Relaxed structures: Hf5Ga2N3

One point defect at a time was put into Hf5Ga2N3: Hf vacancy (site 1 of 3); Hf interstitial. The perfect cell has 40 atoms. Its lattice was held, and the atoms relaxed.

Hf5Ga2N3 (R-3m), relaxed in r2SCAN:
{"group": "R-3m", "cell": {"a": 3.191, "c": 49.658}, "sites": [["Ga", "6c", 0, 0, 0.0967], ["Hf", "3a", 0, 0, 0], ["Hf", "6c", 0, 0, 0.1922], ["Hf", "6c", 0, 0, 0.2806], ["N", "3b", 0, 0, 0.5], ["N", "6c", 0, 0, 0.3592]]}

Hf5Ga2N3 (R-3m), relaxed in PBEsol:
{"group": "R-3m", "cell": {"a": 3.175, "c": 49.347}, "sites": [["Ga", "6c", 0, 0, 0.0966], ["Hf", "3a", 0, 0, 0], ["Hf", "6c", 0, 0, 0.1921], ["Hf", "6c", 0, 0, 0.2809], ["N", "3b", 0, 0, 0.5], ["N", "6c", 0, 0, 0.3595]]}

A neutral Hf vacancy (site 1 of 3) in Hf5Ga2N3 (R-3m), 40-atom cell, relaxed in r2SCAN:
{"group": "R-3m", "cell": {"a": 6.381, "c": 49.658}, "sites": [["Ga", "6c", 0, 0, 0.0958], ["Ga", "18h", 0.016, 0.508, 0.096], ["Hf", "6c", 0, 0, 0.1933], ["Hf", "6c", 0, 0, 0.2792], ["Hf", "9e", 0, 0.5, 0], ["Hf", "18h", 0.0007, 0.5004, 0.8079], ["Hf", "18h", 0.0076, 0.5038, 0.717], ["N", "3b", 0, 0, 0.5], ["N", "6c", 0, 0, 0.3587], ["N", "9d", 0, 0.5, 0.5], ["N", "18h", 0.0167, 0.5083, 0.361]]}

A neutral Hf vacancy (site 1 of 3) in Hf5Ga2N3 (R-3m), 40-atom cell, relaxed in PBEsol:
{"group": "R-3m", "cell": {"a": 6.349, "c": 49.347}, "sites": [["Ga", "6c", 0, 0, 0.0958], ["Ga", "18h", 0.0143, 0.5072, 0.0959], ["Hf", "6c", 0, 0, 0.193], ["Hf", "6c", 0, 0, 0.2796], ["Hf", "9e", 0, 0.5, 0], ["Hf", "18h", 0.0005, 0.5003, 0.808], ["Hf", "18h", 0.0066, 0.5033, 0.7168], ["N", "3b", 0, 0, 0.5], ["N", "6c", 0, 0, 0.359], ["N", "9d", 0, 0.5, 0.5], ["N", "18h", 0.014, 0.507, 0.3609]]}

A neutral Hf interstitial in Hf5Ga2N3 (R-3m), 40-atom cell, relaxed in r2SCAN:
41
Lattice="-3.1907 -5.5264 0 -3.1907 5.5264 0 -3.1907 1.8421 -16.5526" pbc="T T T"
Hf -9.501 1.814 -16.451
Hf -6.31 1.825 -16.463
Hf -7.91 -0.935 -16.448
Hf -7.894 4.591 -16.434
N -6.312 -1.863 -15.186
N -7.905 0.904 -15.178
N -4.711 0.908 -15.184
N -6.309 3.662 -15.182
Hf -6.309 -0.019 -13.888
Hf -7.908 2.745 -13.884
Hf -4.713 2.743 -13.881
Hf -6.312 5.506 -13.882
Ga -3.126 1.822 -11.753
Ga -4.735 -0.951 -11.746
Ga -6.324 1.818 -11.741
Ga -4.702 4.591 -11.746
Hf -4.739 -2.783 -9.6
Hf -6.325 -0.034 -9.589
Hf -3.13 -0.024 -9.593
Hf -4.715 2.748 -9.604
N -7.949 0.876 -8.35
N -4.675 0.909 -8.374
N -6.337 3.673 -8.389
N -6.333 -1.867 -8.341
Hf -6.319 1.798 -7.198
Hf -4.748 -0.924 -7.054
Hf -3.092 1.856 -7.026
Hf -4.785 4.56 -7.031
Hf -3.935 -2.491 -4.783
Ga -3.166 0.009 -4.783
Ga -7.019 0.452 -4.775
Ga -4.816 1.793 -4.761
Ga -3.212 3.699 -4.78
Hf -1.588 -0.965 -2.557
Hf -3.065 1.856 -2.56
Hf -4.721 -0.908 -2.544
Hf -3.104 -3.708 -2.381
N -4.671 0.913 -1.159
N -1.541 0.882 -1.17
N -3.128 3.664 -1.184
N -3.127 -1.848 -1.145

A neutral Hf interstitial in Hf5Ga2N3 (R-3m), 40-atom cell, relaxed in PBEsol:
41
Lattice="-3.1747 -5.4988 0 -3.1747 5.4988 0 -3.1747 1.8329 -16.4489" pbc="T T T"
Hf -7.874 -0.93 -16.351
Hf -9.455 1.807 -16.355
Hf -6.281 1.816 -16.36
Hf -7.858 4.57 -16.337
N -6.283 -1.852 -15.078
N -7.869 0.899 -15.072
N -4.69 0.904 -15.076
N -6.281 3.646 -15.074
Hf -6.281 -0.017 -13.814
Hf -7.871 2.731 -13.813
Hf -4.692 2.73 -13.81
Hf -6.283 5.479 -13.81
Ga -4.713 -0.947 -11.675
Ga -6.293 1.814 -11.67
Ga -3.116 1.816 -11.682
Ga -4.684 4.568 -11.675
Hf -4.717 -2.767 -9.528
Hf -6.293 -0.03 -9.519
Hf -3.117 -0.022 -9.526
Hf -4.694 2.738 -9.533
N -6.303 -1.854 -8.282
N -7.909 0.873 -8.292
N -4.655 0.907 -8.313
N -6.31 3.656 -8.321
Hf -6.289 1.789 -7.146
Hf -4.727 -0.918 -7.006
Hf -3.083 1.845 -6.989
Hf -4.758 4.542 -6.992
Hf -3.891 -2.474 -4.754
Ga -3.118 0.009 -4.747
Ga -6.959 0.44 -4.739
Ga -4.781 1.764 -4.728
Ga -3.188 3.658 -4.748
Hf -1.574 -0.955 -2.525
Hf -4.703 -0.905 -2.523
Hf -3.058 1.844 -2.53
Hf -3.094 -3.689 -2.36
N -3.117 -1.835 -1.164
N -4.647 0.91 -1.174
N -1.538 0.874 -1.184
N -3.117 3.648 -1.197
